Relaxed crystal structures

SnSe3 (P21/m), relaxed in optB86b-vdW:
{"group": "P2_1/m", "cell": {"a": 5.885, "b": 4.119, "c": 9.495, "beta": 106.88}, "sites": [["Sn", "2e", 0.2149, 0.25, 0.4072], ["Se", "2e", 0.6846, 0.25, 0.3802], ["Se", "2e", 0.7154, 0.25, 0.948], ["Se", "2e", 1.0066, 0.25, 0.8389]]}

Bi2Sn3Se6 (R-3m), relaxed in optB86b-vdW:
{"group": "R-3m", "cell": {"a": 4.21, "c": 60.184}, "sites": [["Bi", "6c", 0, 0, 0.4531], ["Sn", "3a", 0, 0, 0], ["Sn", "6c", 0, 0, 0.2745], ["Se", "6c", 0, 0, 0.0876], ["Se", "6c", 0, 0, 0.1879], ["Se", "6c", 0, 0, 0.3626]]}

Ag2HgSnTeSe3 (Cm), relaxed in optB86b-vdW:
{"group": "Cm", "cell": {"a": 8.811, "b": 8.624, "c": 7.541, "beta": 124.73}, "sites": [["Ag", "4b", 0, 0.2285, 0], ["Hg", "2a", 0.4553, 0, 0.4821], ["Sn", "2a", 0.9591, 0, 0.4826], ["Te", "2a", 0.3461, 0, 0.7656], ["Se", "2a", 0.8385, 0, 0.7246], ["Se", "4b", 0.3579, 0.2585, 0.2306]]}

Ag2HgSnTeSe3 (Cm), relaxed in r2SCAN:
{"group": "Cm", "cell": {"a": 8.77, "b": 8.603, "c": 7.601, "beta": 124.58}, "sites": [["Ag", "4b", 0, 0.2312, 0], ["Hg", "2a", 0.4764, 0, 0.4839], ["Sn", "2a", 0.9713, 0, 0.4809], ["Te", "2a", 0.3563, 0, 0.7554], ["Se", "2a", 0.8551, 0, 0.7236], ["Se", "4b", 0.3631, 0.2597, 0.2347]]}

Sn3Te4 (R-3m), relaxed in optB86b-vdW:
{"group": "R-3m", "cell": {"a": 4.3, "c": 41.964}, "sites": [["Sn", "3a", 0, 0, 0], ["Sn", "6c", 0, 0, 0.24], ["Te", "6c", 0, 0, 0.1331], ["Te", "6c", 0, 0, 0.3777]]}

Ga4SnSb2Se (I-42m), relaxed in optB86b-vdW:
{"group": "I-42m", "cell": {"a": 6.1, "c": 12.209}, "sites": [["Ga", "8i", 0.2478, 0.2478, 0.3777], ["Sn", "2a", 0, 0, 0], ["Sb", "4d", 0, 0.5, 0.25], ["Se", "2b", 0, 0, 0.5]]}

Cu2MgSnTe4 (I-42m), relaxed in optB86b-vdW:
{"group": "I-42m", "cell": {"a": 6.245, "c": 12.371}, "sites": [["Cu", "4d", 0, 0.5, 0.25], ["Mg", "2a", 0, 0, 0], ["Sn", "2b", 0, 0, 0.5], ["Te", "8i", 0.2488, 0.2488, 0.1411]]}

Bi2Sn3Se6 (Pnma), relaxed in optB86b-vdW:
{"group": "Pnma", "cell": {"a": 21.592, "b": 4.208, "c": 13.732}, "sites": [["Bi", "4c", 0.1409, 0.25, 0.8248], ["Bi", "4c", 0.3769, 0.25, 0.8374], ["Sn", "4c", 0.0466, 0.25, 0.1002], ["Sn", "4c", 0.4558, 0.25, 0.1146], ["Sn", "4c", 0.2309, 0.75, 0.0648], ["Se", "4c", 0.1085, 0.75, 0.9808], ["Se", "4c", 0.4139, 0.75, 0.9765], ["Se", "4c", 0.002, 0.25, 0.7577], ["Se", "4c", 0.2551, 0.25, 0.9261], ["Se", "4c", 0.1583, 0.25, 0.1982], ["Se", "4c", 0.3296, 0.25, 0.1927]]}

Bi2Sn3Se6 (Cmcm), relaxed in optB86b-vdW:
{"group": "Cmcm", "cell": {"a": 4.174, "b": 13.842, "c": 21.561}, "sites": [["Bi", "8f", 0, 0.3602, 0.0482], ["Sn", "4c", 0, 0.8235, 0.25], ["Sn", "8f", 0, 0.0823, 0.1349], ["Se", "4a", 0, 0, 0], ["Se", "4c", 0, 0.1819, 0.25], ["Se", "8f", 0, 0.2714, 0.5868], ["Se", "8f", 0, 0.4469, 0.1675]]}
